Relaxed structures: C2/c MgGeO3(11-1) on Pmn21 Ag3PS4(010)

1 cell of MgGeO3(11-1) on 1 of Ag3PS4(010), with [1-10] along [001]; the film is strained by +0.1% and −3.0% in the plane and +1.0% along its normal. The learned potential PET-MAD placed the film on the substrate, for up to three pairs of terminations. DFT then relaxed up to 6 Å on each side of the interface, with the rest of the substrate held and the rest of the film rigid, and the same atoms of each slab alone.

The interface (24 Ag, 20 Ge, 20 Mg, 60 O, 8 P and 32 S atoms), relaxed in r2SCAN+rVV10:
164
Lattice="6.4887 0 0 0 7.5571 0 0 0 61.44" pbc="T T F"
S 6.057 2.116 6.702
S 6.057 5.45 6.708
Ag 3.854 1.743 7.68
P 0.174 3.782 7.744
S 2.227 3.775 7.744
Ag 3.85 5.804 7.691
Ag 6.319 0.006 8.163
S 2.489 0 8.753
S 5.776 3.778 9.638
Ag 3.12 3.776 10.139
P 3.419 0 10.599
S 5.467 7.554 10.577
Ag 0.328 2.185 11.25
Ag 0.328 5.371 11.251
S 2.776 1.675 11.608
S 2.776 5.882 11.608
S 6.021 2.103 13.736
S 6.021 5.454 13.736
Ag 3.581 1.687 14.055
Ag 3.581 5.87 14.055
P 0.167 3.778 14.761
S 2.207 3.778 14.778
Ag 6.468 0 15.097
S 2.545 0 15.576
S 5.789 3.778 16.623
Ag 3.223 3.778 17.102
P 3.411 0 17.438
S 5.451 0 17.421
Ag 0.337 2.092 18.145
Ag 0.337 5.465 18.145
S 2.776 1.675 18.463
S 2.776 5.882 18.463
S 6.021 2.103 20.591
S 6.021 5.454 20.591
Ag 3.581 1.687 20.909
Ag 3.581 5.87 20.909
P 0.167 3.778 21.616
S 2.207 3.778 21.633
Ag 6.468 0 21.951
S 2.545 0 22.431
S 5.789 3.778 23.478
Ag 3.223 3.778 23.957
P 3.411 0 24.293
S 5.451 0 24.275
Ag 0.337 2.092 24.999
Ag 0.337 5.465 24.999
S 2.776 1.675 25.317
S 2.776 5.882 25.317
S 6.021 2.103 27.446
S 6.021 5.454 27.446
Ag 3.594 1.737 27.745
Ag 3.586 5.707 27.717
S 2.195 3.743 28.515
P 0.159 3.785 28.491
Ag 0.093 0.004 28.829
S 2.65 7.492 29.166
S 5.759 3.836 30.341
Ag 3.224 3.676 30.858
P 3.279 7.444 31.118
Ag 0.361 1.792 31.223
S 5.373 7.219 31.249
S 2.587 5.783 32.048
S 2.699 1.573 32.091
Ag 0.298 4.386 32.56
O 6.183 1.572 33.586
Ge 5.56 7.473 33.66
O 0.328 6.37 34.001
O 4.068 0.101 34.447
Mg 2.261 6.867 34.419
O 1.015 3.78 34.577
Ge 0.586 2.188 35.016
O 4.745 4.802 35.294
O 1.79 1.002 35.409
Mg 3.766 1.608 35.806
Mg 0.132 5.208 35.8
O 2.156 5.833 36.083
O 5.766 2.186 36.252
Ge 3.492 4.724 36.455
O 2.968 3.114 36.784
O 6.176 6.922 36.835
Mg 1.592 7.42 37.259
O 3.578 0.521 37.47
O 0.388 4.232 37.798
Ge 4.86 6.981 37.929
Ge 6.21 2.583 37.96
O 4.135 5.368 38.075
O 1.01 1.497 38.365
Mg 2.962 2.166 38.591
O 4.849 2.714 38.97
O 1.561 6.492 39.019
Ge 1.165 4.868 39.29
O 5.355 7.454 39.602
O 2.394 3.746 39.759
Mg 4.339 4.389 39.989
Mg 0.858 0.4 40.148
O 2.802 1.045 40.377
O 6.33 4.891 40.535
Ge 4.046 7.5 40.853
O 0.342 2.082 41.149
O 3.624 5.884 41.127
Mg 2.227 2.637 41.537
O 4.181 3.283 41.761
O 1.001 6.955 42.07
Ge 5.493 2.234 42.198
Ge 0.314 5.311 42.229
O 4.806 0.591 42.356
O 1.627 4.263 42.665
Mg 3.582 4.909 42.888
O 2.186 1.661 43.3
O 5.466 5.461 43.279
Ge 1.759 0.046 43.573
O 5.966 2.652 43.892
O 3.005 6.502 44.049
Mg 4.95 7.145 44.279
Mg 1.469 3.156 44.437
O 3.413 3.8 44.666
O 0.452 0.09 44.824
Ge 4.657 2.699 45.142
O 4.235 1.083 45.416
O 0.953 4.838 45.439
Mg 2.837 5.392 45.827
O 4.792 6.039 46.051
O 1.611 2.153 46.36
Ge 0.925 0.51 46.518
Ge 6.104 4.99 46.487
O 5.417 3.346 46.645
O 2.237 7.018 46.954
Mg 4.192 0.108 47.178
O 6.076 0.66 47.568
O 2.796 4.417 47.589
Ge 2.37 2.801 47.862
O 0.088 5.408 48.181
O 3.615 1.7 48.338
Mg 5.56 2.344 48.568
Mg 2.08 5.912 48.727
O 4.024 6.556 48.956
O 1.063 2.846 49.114
Ge 5.268 5.455 49.432
O 1.565 0.052 49.685
O 4.932 3.82 49.729
Mg 3.455 0.578 50.136
O 5.432 1.266 50.349
O 2.208 4.918 50.6
Ge 0.247 0.188 50.758
Ge 1.583 3.279 50.781
O 6.036 6.102 50.91
O 2.875 2.224 51.22
Mg 4.845 2.904 51.471
O 3.293 7.187 51.923
O 0.372 3.263 52.066
Ge 2.859 5.565 52.205
O 0.717 0.492 52.444
O 4.264 4.576 52.533
Mg 2.751 1.193 53.003
Mg 6.034 5.546 52.996
O 4.669 1.875 53.185
O 1.559 5.246 53.321
Ge 5.918 0.788 53.748
Ge 0.935 3.391 54.019
O 5.239 6.866 54.143
O 2.561 2.87 54.187
Mg 4.33 3.531 54.234
O 6.058 4.261 54.582
O 0.434 1.763 54.752

The strained slab of C2/c MgGeO3(11-1) alone (20 Ge, 20 Mg and 60 O atoms), relaxed in r2SCAN+rVV10:
100
Lattice="6.4887 0 0 0 7.5571 0 0 0 34.56" pbc="T T F"
O 6.001 1.01 6.884
O 0.369 6.063 7.055
Mg 2.105 6.791 7.391
O 1.196 3.463 7.471
O 3.871 7.458 7.451
Ge 5.5 6.944 7.621
Ge 0.519 1.986 7.88
O 4.872 5.079 8.321
O 1.761 0.894 8.45
Mg 3.678 1.579 8.633
Mg 0.4 4.775 8.628
O 2.163 5.749 9.101
O 5.72 2.293 9.187
Ge 3.57 4.76 9.432
O 6.059 7.079 9.574
O 3.125 3.138 9.712
Mg 1.589 7.422 10.162
O 3.555 0.549 10.415
O 0.399 4.227 10.726
Ge 6.184 2.583 10.875
Ge 4.847 7.049 10.856
O 4.217 5.41 11.04
O 0.999 1.505 11.286
Mg 2.975 2.191 11.5
O 4.864 2.723 11.946
O 1.499 6.509 11.906
Ge 1.165 4.873 12.205
O 5.372 7.481 12.523
O 2.411 3.774 12.68
Mg 4.356 4.417 12.91
Mg 0.875 0.428 13.069
O 2.819 1.073 13.298
O 6.347 4.919 13.456
Ge 4.063 7.528 13.774
O 3.641 5.912 14.048
O 0.359 2.11 14.07
Mg 2.243 2.664 14.458
O 4.198 3.311 14.682
O 1.017 6.983 14.991
Ge 5.51 2.262 15.119
Ge 0.331 5.339 15.15
O 4.823 0.618 15.277
O 1.643 4.29 15.586
Mg 3.598 4.937 15.809
O 2.202 1.689 16.221
O 5.482 5.489 16.2
Ge 1.776 0.073 16.494
O 5.983 2.68 16.813
O 3.021 6.53 16.97
Mg 4.966 7.173 17.199
Mg 1.486 3.184 17.358
O 3.43 3.828 17.587
O 0.469 0.118 17.745
Ge 4.674 2.727 18.063
O 4.252 1.11 18.337
O 0.97 4.866 18.359
Mg 2.854 5.42 18.748
O 4.809 6.067 18.972
O 1.628 2.181 19.281
Ge 0.942 0.537 19.439
Ge 6.12 5.018 19.408
O 5.434 3.374 19.566
O 2.254 7.046 19.875
Mg 4.209 0.136 20.099
O 6.093 0.687 20.489
O 2.813 4.444 20.51
Ge 2.387 2.829 20.783
O 0.105 5.436 21.102
O 3.632 1.728 21.259
Mg 5.577 2.371 21.489
Mg 2.096 5.939 21.648
O 4.04 6.584 21.877
O 1.08 2.873 22.035
Ge 5.285 5.482 22.353
O 1.582 0.079 22.606
O 4.948 3.848 22.65
Mg 3.472 0.606 23.057
O 5.449 1.294 23.27
O 2.224 4.946 23.521
Ge 0.264 0.216 23.679
Ge 1.6 3.307 23.702
O 6.053 6.13 23.831
O 2.892 2.251 24.141
Mg 4.862 2.932 24.392
O 3.31 7.215 24.844
O 0.389 3.29 24.987
Ge 2.876 5.593 25.126
O 0.733 0.519 25.365
O 4.281 4.604 25.454
Mg 2.768 1.221 25.924
Mg 6.051 5.573 25.917
O 4.686 1.903 26.106
O 1.576 5.274 26.242
Ge 5.935 0.816 26.669
Ge 0.952 3.419 26.94
O 2.578 2.897 27.108
O 5.255 6.894 27.063
Mg 4.347 3.559 27.155
O 6.074 4.288 27.503
O 0.45 1.791 27.673
